Relaxed structures from a DFT study of the aqueous cleavage of the Si-O bond of Si(OH)3-OSiH3 (a cluster model of SiO2) by HF; no further explicit waters

They can include metastable forms and fragments. Learned potentials proposed many of the starting structures.

The reactants' complex (1 F, 7 H, 4 O and 2 Si atoms, singlet), relaxed in B3LYP-D4 in a continuum of water:
14
pbc="F F F"
O 0.001 -1.378 -1.271
Si 0.775 -0.076 -0.607
O 1.244 0.996 -1.738
O 2.184 -0.49 0.095
O -0.318 0.503 0.423
Si -0.781 1.418 1.715
F -2.205 -2.369 -0.577
H 0.451 -1.91 -1.947
H 0.582 1.399 -2.32
H 2.188 -1.156 0.799
H 0.205 1.262 2.811
H -2.112 0.942 2.154
H -0.858 2.839 1.306
H -1.354 -1.983 -0.842

The products' complex (1 F, 7 H, 4 O and 2 Si atoms, singlet), relaxed in B3LYP-D4 in a continuum of water:
14
pbc="F F F"
O 2.807 1.648 -0.912
Si 1.319 1.099 -0.556
O 0.997 -0.275 -1.335
O 1.017 0.873 1.026
O -1.01 -1.713 -0.289
Si -2.172 -0.956 0.647
F 0.379 2.292 -1.089
H 3.58 1.097 -0.719
H 0.272 -0.86 -0.992
H 1.092 1.612 1.649
H -1.801 -0.999 2.081
H -3.488 -1.609 0.455
H -2.199 0.435 0.15
H -0.793 -2.644 -0.117

An intermediate (1 F, 7 H, 4 O and 2 Si atoms, singlet), relaxed in B3LYP-D4 in a continuum of water:
14
pbc="F F F"
O -1.7 0.939 -0.951
Si -0.356 0.022 -0.67
O -1.721 -1.253 0.113
O 0.012 -1.227 -1.69
O 0.287 -0.021 0.839
Si 1.54 0.677 1.653
F 0.746 1.115 -1.316
H -1.523 1.769 -1.419
H -1.337 -2.036 0.544
H 0.712 -1.025 -2.33
H 1.506 0.154 3.038
H 1.389 2.152 1.676
H 2.834 0.325 1.022
H -2.389 -1.591 -0.509

An intermediate (1 F, 7 H, 4 O and 2 Si atoms, singlet), relaxed in B3LYP-D4 in a continuum of water:
14
pbc="F F F"
O -2.057 0.462 -0.046
Si -0.808 -0.381 0.639
O -0.582 -1.95 0.162
O 0.458 0.446 1.312
O 0.177 0.086 -1.029
Si 1.709 0.832 -1.14
F -1.585 -0.733 2.085
H -2.87 0.466 0.481
H -0.979 -2.605 0.755
H 0.479 0.492 2.279
H 1.989 0.837 -2.593
H 1.628 2.209 -0.624
H 2.703 0.015 -0.423
H -0.261 -0.174 -1.858
